Relaxed structures: Im-3m W(110) on R-3c Al2O3(01-12)

10 cells of W(110) on 3 of Al2O3(01-12), with [3-31] along [20-2-1]; the film is strained by +4.2% and −0.9% in the plane and −1.1% along its normal. The learned potential PET-MAD placed the film on the substrate, for up to three pairs of terminations. DFT then relaxed up to 6 Å on each side of the interface, with the rest of the substrate held and the rest of the film rigid, and the same atoms of each slab alone.

The interface (Al60O90W60), relaxed in r2SCAN+rVV10:
210
Lattice="4.7491 5.1145 0 -9.4981 5.1145 0 0 0 43.2" pbc="T T F"
O -1.608 1.017 7.099
O -5.515 3.575 7.1
O -0.766 3.575 7.1
O -6.357 6.132 7.099
O -1.608 6.132 7.099
O -5.515 8.689 7.1
Al -0.135 0.123 7.507
Al -2.239 2.68 7.508
Al -4.884 5.237 7.507
Al -0.135 5.237 7.507
Al -6.988 7.795 7.508
Al -2.239 7.795 7.508
O 0.93 1.597 8.013
O -3.304 4.154 8.014
O 1.445 4.154 8.014
O -3.819 6.712 8.013
O 0.93 6.712 8.013
O -3.304 9.268 8.014
Al -4.731 3.032 8.789
Al 0.019 3.032 8.789
Al -7.141 5.589 8.788
Al -2.392 5.589 8.788
Al 2.357 5.589 8.788
Al -4.731 8.146 8.789
O -1.639 2.291 9.238
O -5.484 4.849 9.239
O -0.735 4.849 9.239
O 4.014 4.849 9.239
O -6.388 7.406 9.238
O -1.639 7.406 9.238
O -4.013 3.118 10.515
O 0.736 3.118 10.515
O -7.86 5.676 10.514
O -3.111 5.676 10.514
O 1.638 5.676 10.514
O -4.013 8.232 10.515
Al -2.373 2.348 10.9
Al -4.75 4.905 10.902
Al -0.001 4.905 10.902
Al -7.122 7.462 10.9
Al -2.373 7.463 10.9
Al -4.75 10.02 10.902
O -0.92 1.233 11.608
O -6.203 3.791 11.608
O -1.454 3.791 11.608
O 3.295 3.791 11.608
O -5.669 6.348 11.608
O -0.92 6.348 11.608
Al -4.749 2.676 12.316
Al 0 2.676 12.316
Al -7.124 5.233 12.316
Al -2.375 5.233 12.316
Al 2.375 5.233 12.316
Al -4.749 7.79 12.316
O -3.102 1.909 12.672
O 1.647 1.909 12.672
O -4.022 4.466 12.672
O 0.727 4.466 12.672
O -3.102 7.023 12.672
O -4.022 9.58 12.672
O -0.727 2.763 14.017
O -6.396 5.32 14.017
O -1.647 5.32 14.017
O 3.102 5.32 14.017
O -5.476 7.878 14.017
O -0.727 7.878 14.017
Al -2.374 1.996 14.372
Al -4.749 4.553 14.372
Al 0 4.553 14.372
Al -7.124 7.11 14.372
Al -2.374 7.11 14.372
Al -4.749 9.668 14.372
O -3.295 3.438 15.08
O 1.454 3.438 15.08
O -8.578 5.995 15.08
O -3.829 5.995 15.08
O 0.92 5.995 15.08
O -3.295 8.553 15.08
Al 0 2.323 15.788
Al -7.124 4.881 15.788
Al -2.374 4.881 15.788
Al 2.374 4.881 15.788
Al -4.749 7.438 15.788
Al 0 7.438 15.788
O -1.647 1.556 16.143
O -5.476 4.113 16.143
O -0.727 4.113 16.143
O -6.396 6.671 16.143
O -1.647 6.671 16.143
O -5.476 9.228 16.143
O -4.022 2.411 17.489
O 0.727 2.411 17.489
O -7.851 4.968 17.489
O -3.102 4.968 17.489
O 1.647 4.968 17.489
O -4.022 7.525 17.489
Al -2.375 1.643 17.844
Al -4.749 4.201 17.844
Al 0 4.201 17.844
Al -7.124 6.758 17.844
Al -2.374 6.758 17.844
Al -4.749 9.315 17.844
O -1.454 3.085 18.546
O -0.922 0.525 18.551
O -5.668 5.642 18.556
O -0.92 5.644 18.553
O -6.202 8.197 18.558
O -1.456 8.201 18.554
Al -0.001 1.97 19.254
Al -7.122 4.524 19.263
Al -2.379 4.523 19.265
Al 2.376 4.531 19.266
Al -4.748 7.081 19.265
Al 0.001 7.084 19.274
O -4.025 3.755 19.628
O 0.731 3.767 19.619
O -7.851 6.316 19.607
O -3.104 6.319 19.621
O 1.653 6.318 19.637
O -4.025 8.872 19.619
O -0.718 2.05 20.936
O -1.647 4.601 20.95
O -6.401 4.631 20.969
O 3.106 4.599 20.965
O -5.489 7.17 20.982
O -0.732 7.173 20.962
Al -2.36 1.308 21.344
Al -4.772 3.841 21.339
Al 0.004 3.851 21.315
Al -7.118 6.392 21.297
Al -2.381 6.397 21.327
Al -4.753 8.963 21.311
O 1.491 2.716 22.025
O -8.559 5.287 22.018
O -3.853 5.276 22.032
O -3.341 7.85 22.035
O -3.307 2.729 22.098
O 0.936 5.297 22.086
Al 0.048 1.64 22.731
Al 2.371 4.226 22.748
Al -7.175 4.185 22.797
Al -2.342 4.186 22.77
Al -4.754 6.746 22.753
Al -0.031 6.77 22.821
O -0.685 3.359 23.02
O -1.664 5.921 23.035
O 3.217 5.895 23.048
O -5.596 3.333 23.083
O -6.372 5.875 23.234
O -5.535 8.431 23.207
W -0.256 3.28 25.117
W -2.178 5.751 25.133
W -4.098 8.407 25.141
W -1.189 0.749 25.177
W -5.921 3.204 25.206
W -7.814 5.788 25.15
W -3.13 3.221 25.323
W 2.621 3.233 25.267
W -5.01 5.796 25.3
W 0.742 5.766 25.344
W -2.116 1.947 27.393
W 0.708 1.949 27.359
W -6.925 4.489 27.363
W -4.053 4.493 27.391
W -1.206 4.499 27.376
W 1.661 4.49 27.403
W -0.28 7.041 27.399
W -5.943 7.054 27.384
W -3.101 7.058 27.358
W -4.974 9.623 27.351
W -1.191 0.662 29.589
W -5.961 3.221 29.591
W -3.104 3.213 29.595
W -0.248 3.221 29.588
W 2.605 3.222 29.59
W -7.853 5.779 29.583
W -5.01 5.775 29.588
W -2.161 5.775 29.587
W 0.697 5.776 29.598
W -4.05 8.334 29.58
W -2.15 1.937 31.796
W 0.699 1.937 31.796
W -6.899 4.494 31.796
W -4.05 4.494 31.796
W -1.2 4.494 31.796
W 1.649 4.494 31.796
W -5.949 7.051 31.796
W -3.1 7.051 31.796
W -0.25 7.051 31.796
W -4.999 9.609 31.796
W -1.198 0.657 34.003
W -5.947 3.214 34.003
W -3.098 3.214 34.003
W -0.249 3.214 34.003
W 2.601 3.214 34.003
W -7.847 5.772 34.003
W -4.998 5.772 34.003
W -2.148 5.772 34.003
W 0.701 5.772 34.003
W -4.048 8.329 34.003
W -2.148 1.934 36.121
W 0.701 1.934 36.121
W -6.897 4.491 36.121
W -4.048 4.491 36.121
W -1.198 4.491 36.121
W 1.651 4.491 36.121
W -5.947 7.048 36.121
W -3.098 7.048 36.121
W -0.249 7.048 36.121
W -4.998 9.605 36.121

The strained slab of Im-3m W(110) alone (W60), relaxed in r2SCAN+rVV10:
60
Lattice="4.7491 5.1145 0 -9.4981 5.1145 0 0 0 24" pbc="T T F"
W -3.11 3.198 6.56
W -0.26 3.198 6.56
W 2.588 3.198 6.56
W -7.859 5.756 6.56
W -5.009 5.756 6.56
W -2.16 5.755 6.56
W 0.689 5.755 6.56
W 3.539 5.756 6.56
W -4.06 8.313 6.56
W -1.21 8.313 6.56
W -2.16 1.92 8.678
W 0.689 1.92 8.679
W -6.91 4.477 8.678
W -4.06 4.477 8.678
W -1.211 4.477 8.678
W 1.639 4.477 8.678
W -5.96 7.035 8.678
W -3.11 7.034 8.678
W -0.261 7.035 8.679
W -5.01 9.592 8.678
W -3.11 3.199 10.899
W -0.261 3.199 10.899
W 2.588 3.199 10.899
W -7.859 5.756 10.9
W -5.01 5.756 10.9
W -2.161 5.756 10.899
W 0.689 5.756 10.899
W 3.538 5.756 10.9
W -4.06 8.313 10.899
W -1.211 8.313 10.899
W -2.161 1.92 13.107
W 0.689 1.92 13.107
W -6.91 4.478 13.107
W -4.061 4.478 13.107
W -1.211 4.478 13.107
W 1.638 4.478 13.107
W -5.96 7.035 13.107
W -3.111 7.035 13.107
W -0.261 7.035 13.107
W -5.01 9.592 13.107
W -3.109 3.198 15.314
W -0.259 3.198 15.314
W 2.59 3.198 15.314
W -7.858 5.755 15.314
W -5.008 5.755 15.314
W -2.159 5.755 15.314
W 0.69 5.755 15.314
W 3.54 5.755 15.314
W -4.059 8.312 15.314
W -1.209 8.312 15.314
W -2.159 1.917 17.432
W 0.69 1.917 17.432
W -6.908 4.474 17.432
W -4.059 4.474 17.432
W -1.209 4.474 17.432
W 1.64 4.474 17.432
W -5.958 7.031 17.432
W -3.109 7.032 17.432
W -0.259 7.032 17.432
W -5.008 9.589 17.432
